Relaxed structures from a DFT study of the I2 stacking fault on (0001) in a random hcp Ru0.833Ir0.167 alloy

They can include metastable forms and reference structures, such as a clean host or a free molecule. Learned potentials proposed many of the starting structures, and made any amorphous part.

The alloy (Ir12Ru60), relaxed in r2SCAN:
72
Lattice="8.1324 -4.6952 0 0 9.3904 0 -1.3554 -0.7825 12.913" pbc="T T T"
Ru 4.069 -2.344 1.095
Ru 6.781 -2.337 1.095
Ir 0.009 0.01 1.082
Ru 2.714 -0.007 1.099
Ru 5.421 -0.016 1.105
Ru 4.053 2.343 1.083
Ir 6.776 2.341 1.093
Ru 1.352 2.351 1.089
Ru -0.001 4.687 1.099
Ru 2.7 4.702 1.074
Ru 5.417 4.707 1.088
Ru 1.362 7.038 1.093
Ru 6.778 -3.909 3.248
Ru 2.707 -1.564 3.241
Ru 5.425 -1.563 3.239
Ru 1.349 0.779 3.241
Ru 4.07 0.772 3.227
Ru 6.779 0.777 3.243
Ru -0.008 3.13 3.242
Ir 2.703 3.125 3.222
Ru 5.431 3.13 3.239
Ru 1.344 5.482 3.234
Ir 4.072 5.486 3.23
Ru 0.002 7.823 3.248
Ru 2.707 -0.01 5.348
Ru 4.071 -2.339 5.373
Ru 6.772 -2.345 5.363
Ru -0.007 -0.004 5.359
Ru 5.432 -0.011 5.357
Ru 1.339 2.344 5.365
Ir 4.077 2.343 5.369
Ru 6.784 2.346 5.367
Ru -0.011 4.694 5.366
Ir 2.7 4.706 5.387
Ru 5.433 4.7 5.379
Ru 1.347 7.042 5.361
Ru 6.771 -3.907 7.504
Ru 2.717 -1.57 7.495
Ru 5.431 -1.569 7.511
Ir 1.35 0.785 7.496
Ir 4.077 0.776 7.513
Ru 6.782 0.779 7.512
Ru -0.007 3.137 7.512
Ru 2.708 3.141 7.53
Ru 5.431 3.137 7.52
Ru 1.35 5.478 7.511
Ru 4.075 5.483 7.521
Ru -0.006 7.817 7.492
Ru 4.076 -2.352 9.631
Ru 6.773 -2.344 9.636
Ir -0.007 0.004 9.648
Ru 2.716 0.002 9.639
Ru 5.434 -0.008 9.639
Ru 6.775 2.345 9.637
Ru 1.354 2.358 9.644
Ru 4.069 2.357 9.642
Ru -0.001 4.692 9.636
Ru 2.71 4.696 9.639
Ru 5.419 4.698 9.636
Ir 1.356 7.036 9.634
Ru 6.768 -3.904 11.784
Ir 2.717 -1.577 11.803
Ru 5.443 -1.579 11.776
Ru 1.352 0.802 11.794
Ir 4.067 0.791 11.789
Ru 6.788 0.772 11.772
Ru 0.002 3.139 11.779
Ru 2.706 3.146 11.781
Ru 5.413 3.141 11.77
Ru 1.348 5.461 11.793
Ru 4.078 5.467 11.78
Ru -0.016 7.817 11.792

The alloy (Ir12Ru60), relaxed in r2SCAN:
72
Lattice="8.1324 -4.6952 0 0 9.3904 0 0 -1.5651 12.9133" pbc="T T T"
Ru 6.759 -3.9 1.01
Ru 2.717 -1.579 1.028
Ru 5.431 -1.566 1.025
Ru 8.123 -1.556 1.011
Ir 1.352 0.794 1.029
Ru 4.072 0.785 1.034
Ru 6.792 0.77 1.024
Ru 2.71 3.139 1.012
Ru 5.415 3.142 1.016
Ir 8.13 3.119 1.027
Ru 1.368 5.462 1.015
Ru 4.06 5.476 1.009
Ru 4.058 -2.333 3.248
Ru 6.78 -2.338 3.247
Ru 2.708 -0.014 3.241
Ru 5.43 -0.024 3.23
Ir 4.053 2.334 3.214
Ru 6.803 2.34 3.242
Ru 0.003 4.688 3.246
Ru 2.684 4.712 3.235
Ir 5.433 4.715 3.223
Ru 1.361 7.037 3.247
Ru 0.006 -0.001 3.258
Ru 1.339 2.351 3.256
Ru 5.427 -3.124 5.397
Ru 8.13 -3.129 5.386
Ru 1.35 -0.787 5.379
Ru 4.066 -0.79 5.374
Ru 6.785 -0.791 5.382
Ru 2.701 1.565 5.385
Ir 5.429 1.563 5.381
Ru 1.351 3.913 5.39
Ir 4.06 3.923 5.399
Ru 6.783 3.916 5.391
Ru 0.005 6.258 5.39
Ru 2.707 6.256 5.382
Ru 8.121 -4.693 7.506
Ru 4.071 -2.357 7.505
Ru 6.785 -2.354 7.513
Ir 2.703 0.003 7.506
Ir 5.434 -0.004 7.525
Ru 1.348 2.352 7.514
Ru 4.061 2.358 7.538
Ru 6.784 2.355 7.526
Ru 0.005 4.688 7.51
Ru 2.706 4.689 7.52
Ru 5.429 4.697 7.528
Ru 1.348 7.032 7.494
Ir 2.707 6.25 9.643
Ru 5.436 -3.135 9.652
Ru 8.128 -3.124 9.66
Ir 1.344 -0.776 9.66
Ru 4.072 -0.779 9.654
Ru 6.792 -0.789 9.659
Ru 2.709 1.58 9.671
Ru 5.424 1.58 9.662
Ru 8.126 1.563 9.656
Ru 1.352 3.909 9.659
Ru 4.066 3.912 9.667
Ru 6.773 3.917 9.659
Ru 8.123 -4.688 11.788
Ir 4.069 -2.356 11.795
Ru 6.785 -2.351 11.786
Ru 2.71 0.01 11.79
Ir 5.428 0.005 11.792
Ru 1.353 2.353 11.784
Ru 4.063 2.355 11.787
Ru 6.773 2.353 11.783
Ru 0.004 4.688 11.776
Ru 2.708 4.689 11.795
Ru 5.427 4.69 11.784
Ru 1.351 7.038 11.785

The alloy (Ir12Ru60), relaxed in r2SCAN:
72
Lattice="8.1324 -4.6952 0 0 9.3904 0 1.3554 -0.7825 12.9129" pbc="T T T"
Ru 6.774 -3.907 1.016
Ru 5.426 -1.566 1.024
Ru 8.132 -1.56 1.018
Ir 1.355 0.79 1.027
Ru 4.067 0.782 1.035
Ru 6.782 0.776 1.03
Ru 2.708 3.134 1.015
Ru 5.42 3.136 1.024
Ir 8.128 3.125 1.024
Ru 1.357 5.472 1.021
Ru 4.062 5.478 1.011
Ru 2.71 7.817 1.028
Ir 5.428 -3.114 3.169
Ru 8.137 -3.122 3.174
Ru 1.365 -0.784 3.186
Ru 4.065 -0.772 3.173
Ru 6.782 -0.776 3.162
Ru 2.713 1.563 3.171
Ru 5.417 1.551 3.163
Ru 8.136 1.551 3.163
Ru 1.341 3.92 3.164
Ir 4.049 3.902 3.174
Ru 6.788 3.906 3.168
Ru 2.695 6.269 3.164
Ru 8.151 -4.684 5.396
Ru 6.791 -2.34 5.399
Ru 2.702 -0.008 5.379
Ru 5.42 -0.019 5.375
Ru 8.146 -0.012 5.383
Ru 4.046 2.343 5.385
Ir 6.79 2.348 5.371
Ru 1.344 2.35 5.399
Ru 2.693 4.694 5.403
Ir 5.42 4.701 5.392
Ru 1.377 7.047 5.393
Ru 4.056 7.046 5.395
Ru 6.783 -3.911 7.54
Ru 5.426 -1.571 7.527
Ru 8.138 -1.569 7.538
Ru 1.347 0.784 7.531
Ir 4.062 0.788 7.527
Ir 6.787 0.781 7.537
Ru 2.708 3.135 7.536
Ru 5.42 3.138 7.549
Ru 8.137 3.135 7.543
Ru 1.356 5.471 7.538
Ru 4.061 5.474 7.535
Ru 2.704 7.82 7.524
Ru 8.128 -4.693 9.662
Ru 6.791 -2.355 9.654
Ir 2.701 0.006 9.672
Ru 5.431 0.001 9.669
Ru 8.146 -0.008 9.663
Ru 1.353 2.352 9.662
Ru 4.068 2.363 9.675
Ru 6.779 2.361 9.668
Ru 2.708 4.689 9.663
Ru 5.423 4.689 9.663
Ru 1.349 7.037 9.66
Ir 4.067 7.028 9.659
Ir 5.425 -1.572 11.814
Ru 8.143 -1.569 11.81
Ru 1.341 0.79 11.807
Ru 4.063 0.798 11.807
Ir 6.784 0.791 11.807
Ru 2.708 3.134 11.808
Ru 5.416 3.14 11.808
Ru 8.125 3.138 11.797
Ru 1.359 5.467 11.801
Ru 4.065 5.466 11.814
Ru 6.78 5.472 11.806
Ru 2.702 7.82 11.805

The alloy (Ir12Ru60), relaxed in r2SCAN:
72
Lattice="8.1324 -4.6952 0 0 9.3904 0 -1.3554 0.7825 12.9131" pbc="T T T"
Ru 6.775 -3.908 1.031
Ru 5.431 -1.566 1.042
Ir 1.358 0.79 1.049
Ru -0.001 3.137 1.044
Ru 2.71 3.134 1.033
Ru 5.42 3.133 1.036
Ru 1.357 5.471 1.043
Ru 4.062 5.475 1.022
Ir -0.003 7.818 1.044
Ru 4.071 0.782 1.061
Ru 6.784 0.773 1.055
Ru 2.713 7.815 1.052
Ir 5.425 -3.121 3.165
Ru 4.067 -0.78 3.172
Ru 6.779 -0.779 3.17
Ru 0 1.568 3.18
Ru 2.714 1.566 3.179
Ru 5.426 1.557 3.168
Ru 1.352 3.913 3.17
Ir 4.061 3.91 3.164
Ru 6.782 3.912 3.175
Ru 0.001 6.251 3.173
Ru 2.703 6.264 3.165
Ru 1.357 8.603 3.184
Ru 6.807 -3.906 5.323
Ru 2.701 -1.554 5.308
Ru 5.432 -1.545 5.326
Ru 1.358 0.775 5.311
Ru 4.065 0.758 5.314
Ru 6.786 0.768 5.31
Ru -0.001 3.138 5.3
Ru 2.683 3.12 5.316
Ir 5.443 3.116 5.329
Ru 1.339 5.484 5.311
Ir 4.051 5.495 5.342
Ru 0.015 7.83 5.319
Ru 4.073 -2.35 7.548
Ru 6.761 -2.343 7.535
Ru 2.722 -0.016 7.53
Ru 5.428 -0.018 7.543
Ir 4.073 2.342 7.535
Ru 6.78 2.339 7.548
Ir 1.353 2.36 7.52
Ru -0.005 4.713 7.545
Ru 2.707 4.719 7.545
Ru 1.348 7.037 7.534
Ru -0.018 9.376 7.52
Ru 5.425 4.707 7.554
Ru 5.418 -3.126 9.684
Ru 4.075 -0.785 9.68
Ru 6.774 -0.779 9.688
Ir -0.009 1.57 9.687
Ru 2.714 1.566 9.681
Ru 5.432 1.56 9.686
Ru 1.353 3.923 9.69
Ru 4.065 3.924 9.684
Ru 6.773 3.909 9.68
Ru 0 6.254 9.686
Ru 2.709 6.256 9.685
Ir 1.356 8.598 9.678
Ru 6.766 -2.339 11.812
Ir 2.714 -0.004 11.83
Ru 5.433 -0.004 11.811
Ru 6.781 2.337 11.805
Ru 1.353 2.36 11.819
Ir 4.07 2.354 11.816
Ru -0.003 4.699 11.812
Ru 2.704 4.704 11.807
Ru 5.416 4.7 11.803
Ru 1.351 7.033 11.818
Ru 4.068 7.039 11.807
Ru -0.009 9.385 11.816

The alloy (Ir12Ru60), relaxed in r2SCAN:
72
Lattice="8.1324 -4.6952 0 0 9.3904 0 0 1.5651 12.9131" pbc="T T T"
Ru 8.129 -1.557 1.045
Ru 2.705 3.133 1.038
Ru 5.421 3.133 1.042
Ru 1.355 5.474 1.045
Ru 4.059 5.48 1.032
Ru 6.776 5.485 1.037
Ru 5.428 -1.561 1.05
Ir 1.356 0.791 1.055
Ru 4.068 0.783 1.066
Ru 6.784 0.775 1.055
Ir 0 7.821 1.055
Ru 2.711 7.82 1.062
Ru 4.065 -0.78 3.196
Ru 6.784 -0.78 3.194
Ru 0.003 1.568 3.204
Ru 2.708 1.562 3.198
Ru 5.426 1.55 3.184
Ru 1.347 3.912 3.194
Ir 4.057 3.905 3.17
Ru 6.786 3.91 3.191
Ru 0 6.248 3.198
Ru 2.697 6.265 3.186
Ir 5.429 6.271 3.179
Ru 1.358 8.603 3.211
Ru 5.426 -1.556 5.324
Ru 8.131 -1.565 5.319
Ru 1.351 0.778 5.317
Ru 4.065 0.774 5.312
Ru 6.785 0.775 5.313
Ru 2.7 3.127 5.323
Ir 5.429 3.125 5.322
Ru 1.348 5.478 5.318
Ir 4.06 5.486 5.333
Ru 6.787 5.482 5.327
Ru 0.006 7.821 5.32
Ru 2.706 7.826 5.32
Ru 8.114 -3.135 7.456
Ru 4.071 -0.798 7.456
Ru 6.778 -0.791 7.462
Ir 2.703 1.566 7.466
Ir 5.438 1.555 7.482
Ru 1.344 3.926 7.452
Ru 4.057 3.926 7.49
Ru 6.8 3.926 7.469
Ru 0.015 6.258 7.462
Ru 2.701 6.26 7.469
Ru 5.431 6.269 7.475
Ru 1.35 8.592 7.465
Ru 6.762 -2.345 9.691
Ir 2.705 -0.023 9.678
Ru 5.444 -0.012 9.683
Ru 8.128 0.008 9.699
Ru 6.797 2.344 9.691
Ir 1.34 2.363 9.684
Ru 4.076 2.375 9.677
Ru 2.716 4.711 9.688
Ru 5.42 4.714 9.681
Ru 8.117 4.688 9.687
Ru 1.348 7.03 9.693
Ru 4.07 7.032 9.691
Ru 5.425 -1.57 11.834
Ru 8.126 -1.557 11.833
Ru 1.352 0.779 11.832
Ir 4.069 0.777 11.837
Ru 6.784 0.779 11.832
Ru 2.712 3.14 11.831
Ir 5.424 3.135 11.829
Ru 1.353 5.482 11.838
Ru 4.062 5.484 11.831
Ru 6.774 5.482 11.83
Ru 0.004 7.82 11.83
Ru 2.709 7.818 11.839

The alloy (Ir12Ru60), relaxed in r2SCAN:
72
Lattice="8.1324 -4.6952 0 0 9.3904 0 1.3554 0.7825 12.9133" pbc="T T T"
Ru 5.428 -1.562 1.071
Ru 8.132 -1.558 1.071
Ir 1.359 0.789 1.066
Ru 4.069 0.781 1.081
Ru 6.782 0.775 1.074
Ru 2.708 3.131 1.064
Ru 5.419 3.128 1.068
Ir 8.131 3.125 1.068
Ru 1.354 5.476 1.07
Ru 4.063 5.48 1.056
Ru 6.777 5.482 1.06
Ru 2.713 7.823 1.075
Ru 8.137 -3.124 3.205
Ru 4.066 -0.778 3.199
Ru 6.785 -0.778 3.197
Ru 2.71 1.562 3.204
Ru 5.428 1.551 3.191
Ru 8.134 1.556 3.205
Ru 1.349 3.916 3.195
Ir 4.059 3.908 3.184
Ru 6.788 3.913 3.2
Ru 2.698 6.269 3.189
Ir 5.432 6.274 3.192
Ru 1.359 8.605 3.212
Ru 5.425 -1.556 5.349
Ru 8.127 -1.564 5.343
Ru 1.349 0.778 5.33
Ru 4.063 0.771 5.325
Ru 6.787 0.771 5.333
Ru 2.693 3.126 5.338
Ir 5.43 3.124 5.338
Ru 8.143 3.128 5.341
Ru 1.344 5.476 5.344
Ru 2.704 7.826 5.34
Ir 4.056 5.488 5.352
Ru 6.789 5.485 5.352
Ru 8.127 -3.127 7.462
Ru 4.067 -0.786 7.461
Ru 6.781 -0.787 7.47
Ir 2.703 1.564 7.467
Ir 5.429 1.56 7.477
Ru 8.136 1.561 7.471
Ru 1.347 3.915 7.464
Ru 4.061 3.92 7.486
Ru 6.785 3.918 7.472
Ru 2.704 6.258 7.467
Ru 5.425 6.264 7.477
Ru 1.352 8.602 7.458
Ru 5.433 -1.575 9.604
Ru 8.128 -1.554 9.612
Ir 1.34 0.788 9.632
Ru 4.073 0.78 9.629
Ru 6.792 0.77 9.608
Ru 5.417 3.147 9.622
Ru 8.122 3.124 9.602
Ru 2.714 3.153 9.618
Ru 1.35 5.47 9.609
Ru 4.07 5.468 9.613
Ru 6.765 5.479 9.612
Ir 2.712 7.812 9.624
Ru 6.782 -2.355 11.84
Ru 2.716 -0.001 11.827
Ir 5.421 -0.008 11.827
Ru 8.148 -0.009 11.841
Ru 1.343 2.361 11.841
Ru 4.062 2.364 11.827
Ir 6.784 2.357 11.829
Ru 2.712 4.695 11.842
Ru 5.417 4.706 11.831
Ru 8.121 4.708 11.837
Ru 1.365 7.024 11.838
Ru 4.069 7.032 11.85

The alloy (Ir12Ru60), relaxed in r2SCAN:
72
Lattice="8.1323 -4.6952 0 0 9.3903 0 -1.3554 -0.7825 12.9134" pbc="T T T"
Ru 4.091 -2.354 1.088
Ru 6.782 -2.353 1.101
Ru -0.012 0.011 1.1
Ru 2.702 0.022 1.078
Ru 5.439 0.003 1.101
Ru 1.346 2.337 1.096
Ru 4.072 2.346 1.084
Ru 6.766 2.353 1.1
Ru -0.008 4.686 1.104
Ir 2.714 4.677 1.084
Ru 5.427 4.696 1.096
Ir 1.335 7.05 1.068
Ru 6.779 -3.914 3.24
Ir 2.709 -1.566 3.229
Ru 5.432 -1.567 3.231
Ru 1.346 0.789 3.238
Ir 4.07 0.791 3.235
Ru 6.778 0.782 3.24
Ru -0.005 3.127 3.239
Ru 2.71 3.128 3.243
Ru 5.424 3.133 3.243
Ru 1.348 5.468 3.24
Ru 4.076 5.469 3.235
Ru -0.015 7.831 3.237
Ir 4.081 -2.351 5.38
Ru 6.778 -2.348 5.361
Ru -0.009 0.005 5.365
Ru 2.707 0.011 5.382
Ru 5.43 0.002 5.375
Ru 1.347 2.343 5.354
Ru 4.073 2.349 5.367
Ru 6.768 2.35 5.364
Ru -0.011 4.686 5.358
Ru 2.714 4.684 5.355
Ru 5.426 4.689 5.364
Ir 1.34 7.044 5.373
Ru 6.776 -3.911 7.501
Ru 2.718 -1.557 7.523
Ru 5.432 -1.562 7.516
Ru 1.356 0.78 7.493
Ru 4.075 0.785 7.512
Ru 6.768 0.782 7.513
Ru -0.014 3.128 7.498
Ir 2.722 3.125 7.5
Ru 5.429 3.129 7.512
Ir 1.349 5.479 7.519
Ru 4.08 5.477 7.52
Ru -0.011 7.827 7.509
Ru 4.073 -2.348 9.63
Ru 6.773 -2.347 9.63
Ir -0.006 -0.004 9.638
Ru 2.719 0.001 9.63
Ru 5.422 0.003 9.629
Ru 4.076 2.344 9.646
Ru 6.773 2.346 9.638
Ir 1.355 2.35 9.646
Ru -0.009 4.697 9.648
Ru 2.72 4.697 9.648
Ru 5.42 4.695 9.635
Ru 1.353 7.045 9.643
Ru 6.768 -3.922 11.787
Ir 2.708 -1.564 11.792
Ir 5.432 -1.564 11.794
Ru 1.358 0.785 11.802
Ru 4.072 0.8 11.778
Ru 6.779 0.792 11.774
Ru -0.006 3.135 11.779
Ru 2.726 3.131 11.789
Ru 5.416 3.13 11.774
Ru 1.355 5.475 11.775
Ru 4.068 5.462 11.781
Ru -0.006 7.824 11.788

The alloy (Ir12Ru60), relaxed in r2SCAN:
72
Lattice="8.1323 -4.6952 0 0 9.3903 0 0 -1.5651 12.9131" pbc="T T T"
Ru 6.791 -3.916 1.011
Ir 2.689 -1.561 1.035
Ru 5.441 -1.572 1.03
Ru 1.348 0.793 1.015
Ru 4.062 0.813 1.022
Ru 6.783 0.8 1.017
Ru 0.006 3.122 1.022
Ru 2.702 3.122 1.022
Ru 5.43 3.128 1.016
Ru 8.123 3.128 1.016
Ru 1.339 5.468 1.014
Ir 4.073 5.456 1.022
Ru 6.803 -2.35 3.232
Ir 4.068 -2.34 3.224
Ru 0.001 -0.003 3.248
Ir 5.431 0.018 3.235
Ru 1.351 2.347 3.246
Ru 4.061 2.353 3.238
Ru 6.785 2.353 3.248
Ru 2.697 4.669 3.236
Ru 5.437 4.665 3.241
Ru 1.33 7.05 3.236
Ru 2.695 0.022 3.251
Ru 0.01 4.692 3.25
Ir 5.434 -3.131 5.387
Ru 1.35 -0.779 5.384
Ru 4.065 -0.775 5.398
Ru 6.784 -0.781 5.395
Ru 0.002 1.565 5.39
Ru 2.707 1.562 5.379
Ru 5.429 1.567 5.388
Ru 8.125 1.566 5.389
Ru 1.348 3.906 5.379
Ru 4.07 3.906 5.374
Ru 6.782 3.91 5.389
Ir 2.699 6.261 5.383
Ru 8.13 -4.696 7.505
Ru 4.071 -2.341 7.533
Ru 6.785 -2.347 7.522
Ru 2.711 -0.005 7.504
Ru 5.428 0 7.517
Ru 8.122 -0.002 7.517
Ru 1.341 2.343 7.503
Ir 4.077 2.343 7.508
Ru 6.783 2.345 7.512
Ir 2.704 4.695 7.526
Ru 5.433 4.693 7.526
Ru 1.343 7.041 7.514
Ru 5.428 -3.13 9.643
Ru 8.128 -3.126 9.651
Ir 1.346 -0.787 9.653
Ru 4.075 -0.78 9.651
Ru 6.78 -0.774 9.65
Ir 2.71 1.569 9.665
Ru 5.434 1.562 9.67
Ru 8.127 1.565 9.663
Ru 1.346 3.917 9.666
Ru 4.072 3.915 9.669
Ru 6.773 3.912 9.66
Ru 2.705 6.262 9.659
Ru 8.13 -4.699 11.793
Ir 4.066 -2.346 11.785
Ir 6.784 -2.346 11.789
Ru 2.71 0.004 11.798
Ru 5.425 0.007 11.786
Ru 8.131 0.004 11.785
Ru 4.072 2.345 11.792
Ru 6.777 2.345 11.783
Ru 1.352 2.351 11.79
Ru 2.704 4.692 11.778
Ru 5.427 4.691 11.781
Ru 1.345 7.041 11.788

The alloy (Ir12Ru60), relaxed in r2SCAN:
72
Lattice="8.1323 -4.6952 0 0 9.3903 0 1.3554 -0.7825 12.9132" pbc="T T T"
Ru 5.432 -1.565 1.029
Ru 8.134 -1.566 1.027
Ru 1.35 0.784 1.025
Ru 4.064 0.796 1.018
Ru 6.784 0.788 1.024
Ru 2.708 3.127 1.022
Ru 5.425 3.131 1.015
Ru 8.127 3.13 1.017
Ru 1.349 5.473 1.02
Ir 4.068 5.47 1.027
Ru 6.782 5.473 1.023
Ir 2.699 7.825 1.028
Ru 5.444 -3.144 3.166
Ru 8.138 -3.132 3.153
Ir 4.064 -0.78 3.187
Ru 6.797 -0.789 3.159
Ru 2.697 1.583 3.168
Ir 5.427 1.579 3.173
Ru 8.136 1.562 3.163
Ru 1.354 3.913 3.166
Ru 4.058 3.915 3.176
Ru 6.783 3.917 3.164
Ru 2.686 6.244 3.176
Ru 1.328 8.615 3.175
Ir 6.793 -2.348 5.377
Ru 2.698 0.013 5.398
Ru 5.426 0.01 5.4
Ru 8.14 0.008 5.395
Ru 1.368 2.348 5.4
Ru 4.052 2.343 5.387
Ru 6.794 2.343 5.393
Ru 2.69 4.683 5.382
Ru 5.436 4.681 5.374
Ru 8.144 4.686 5.394
Ru 1.341 7.042 5.394
Ir 4.056 7.043 5.378
Ru 6.784 -3.911 7.546
Ru 5.428 -1.561 7.543
Ru 8.137 -1.563 7.54
Ru 1.351 0.783 7.53
Ru 4.068 0.777 7.523
Ru 6.785 0.784 7.536
Ru 2.7 3.129 7.532
Ir 5.43 3.129 7.525
Ru 8.136 3.13 7.538
Ru 1.348 5.478 7.54
Ir 4.061 5.479 7.538
Ru 2.703 7.824 7.534
Ru 6.785 -2.35 9.652
Ir 2.703 -0.007 9.664
Ru 5.433 0.001 9.654
Ru 8.137 0.006 9.653
Ir 4.067 2.349 9.676
Ru 6.791 2.344 9.67
Ru 1.353 2.35 9.654
Ru 2.702 4.697 9.672
Ru 5.43 4.695 9.681
Ru 8.129 4.693 9.663
Ru 1.351 7.042 9.664
Ru 4.062 7.042 9.667
Ir 5.419 -1.56 11.793
Ir 8.14 -1.563 11.805
Ru 1.353 0.779 11.819
Ru 4.063 0.789 11.821
Ru 6.781 0.795 11.805
Ru 2.705 3.131 11.819
Ru 5.428 3.128 11.81
Ru 8.133 3.127 11.81
Ru 1.352 5.482 11.807
Ru 4.057 5.473 11.792
Ru 6.784 5.472 11.799
Ru 2.697 7.824 11.809

The alloy (Ir12Ru60), relaxed in r2SCAN:
72
Lattice="8.1323 -4.6952 0 0 9.3903 0 -1.3554 0.7825 12.9131" pbc="T T T"
Ru 6.785 -3.917 1.047
Ru 5.439 -1.569 1.044
Ru 1.348 0.786 1.048
Ru 4.067 0.797 1.029
Ru 6.787 0.787 1.042
Ru 2.707 3.126 1.048
Ru 5.429 3.132 1.036
Ru 1.348 5.47 1.047
Ir 4.071 5.466 1.041
Ru -0.007 7.828 1.042
Ir 2.697 7.824 1.036
Ru 0.005 3.128 1.054
Ir 4.065 -0.779 3.174
Ru 6.789 -0.784 3.168
Ru 0.003 1.564 3.168
Ru 2.705 1.571 3.171
Ir 5.425 1.573 3.171
Ru 1.353 3.908 3.173
Ru 4.066 3.913 3.177
Ru 6.779 3.913 3.172
Ru 2.706 6.25 3.179
Ru 0 6.258 3.17
Ru 5.433 6.252 3.172
Ru 1.34 8.612 3.171
Ir 5.447 -1.576 5.337
Ru 1.345 0.801 5.315
Ru 4.062 0.807 5.334
Ru 6.798 0.789 5.325
Ru 0.008 3.133 5.31
Ru 2.703 3.126 5.307
Ru 5.427 3.137 5.321
Ru 1.349 5.463 5.3
Ru 4.069 5.45 5.314
Ru 6.78 5.465 5.309
Ru -0.009 7.837 5.306
Ir 2.695 7.825 5.333
Ru 6.766 -2.349 7.541
Ru 2.72 0.017 7.539
Ru 5.423 0.005 7.545
Ru 1.356 2.331 7.526
Ru 4.074 2.334 7.545
Ru 6.765 2.347 7.547
Ru -0.025 4.697 7.533
Ir 2.724 4.689 7.521
Ru 5.429 4.687 7.542
Ir 1.344 7.055 7.533
Ru -0.009 9.391 7.533
Ru 4.081 -2.343 7.555
Ru 4.068 -0.785 9.674
Ru 6.777 -0.78 9.675
Ir -0.004 1.56 9.684
Ru 2.716 1.569 9.677
Ru 5.425 1.574 9.679
Ir 1.357 3.915 9.692
Ru 4.075 3.912 9.694
Ru 6.773 3.914 9.687
Ru -0.007 6.261 9.69
Ru 2.714 6.259 9.691
Ru 5.419 6.259 9.686
Ru 1.349 8.605 9.683
Ru 6.774 -2.351 11.822
Ir 2.708 0.005 11.803
Ir 5.432 0.002 11.809
Ru 1.351 2.357 11.832
Ru 4.071 2.361 11.812
Ru 6.775 2.353 11.81
Ru -0.004 4.696 11.824
Ru 2.715 4.695 11.818
Ru 5.422 4.693 11.811
Ru 1.347 7.035 11.802
Ru 4.072 7.033 11.804
Ru -0.016 9.39 11.812

The alloy (Ir12Ru60), relaxed in r2SCAN:
72
Lattice="8.1323 -4.6952 0 0 9.3903 0 0 1.5651 12.9129" pbc="T T T"
Ru 4.064 0.803 1.046
Ru 6.784 0.791 1.048
Ru 2.704 3.127 1.048
Ru 5.427 3.133 1.036
Ru 8.124 3.134 1.045
Ru 1.346 5.469 1.05
Ir 4.071 5.467 1.047
Ir 2.693 7.827 1.049
Ru 5.44 -1.567 1.056
Ru 1.347 0.791 1.052
Ru 0.009 3.129 1.058
Ru 6.785 5.476 1.051
Ir 4.066 -0.782 3.181
Ru 6.797 -0.786 3.188
Ru 0.003 1.563 3.193
Ru 2.699 1.575 3.195
Ir 5.428 1.576 3.189
Ru 1.352 3.907 3.195
Ru 4.063 3.911 3.201
Ru 6.781 3.913 3.196
Ru 2.703 6.244 3.192
Ru 5.433 6.245 3.189
Ru 0.002 6.257 3.193
Ru 1.333 8.613 3.193
Ir 5.433 -1.569 5.328
Ru 1.348 0.786 5.32
Ru 4.064 0.79 5.331
Ru 6.785 0.786 5.325
Ru 0.007 3.129 5.32
Ru 2.705 3.128 5.314
Ru 5.426 3.133 5.323
Ru 8.126 3.132 5.317
Ru 1.348 5.468 5.316
Ru 4.07 5.47 5.31
Ru 6.781 5.474 5.317
Ir 2.697 7.825 5.328
Ru 4.075 -0.763 7.488
Ru 6.783 -0.778 7.47
Ru 0.003 1.559 7.452
Ru 2.708 1.556 7.456
Ru 5.423 1.565 7.463
Ru 8.112 1.558 7.458
Ru 1.33 3.906 7.453
Ir 4.08 3.901 7.469
Ru 6.79 3.911 7.462
Ir 2.698 6.264 7.48
Ru 5.447 6.256 7.472
Ru 1.341 8.617 7.475
Ru 6.761 -2.351 9.697
Ru 2.708 -0.011 9.673
Ru 5.421 -0.007 9.673
Ru 8.119 0.004 9.679
Ir 1.343 2.339 9.682
Ru 4.079 2.347 9.684
Ru 6.788 2.361 9.685
Ir 2.712 4.702 9.69
Ru 5.44 4.698 9.695
Ru 8.13 4.687 9.694
Ru 4.077 7.049 9.694
Ru 1.349 7.059 9.7
Ru 5.429 -1.57 11.828
Ru 1.344 0.783 11.835
Ir 4.065 0.786 11.82
Ir 6.789 0.783 11.834
Ru -0.001 3.128 11.842
Ru 2.709 3.134 11.845
Ru 5.424 3.138 11.831
Ru 8.13 3.135 11.834
Ru 1.354 5.478 11.838
Ru 4.07 5.475 11.832
Ru 6.778 5.477 11.835
Ru 2.704 7.821 11.822
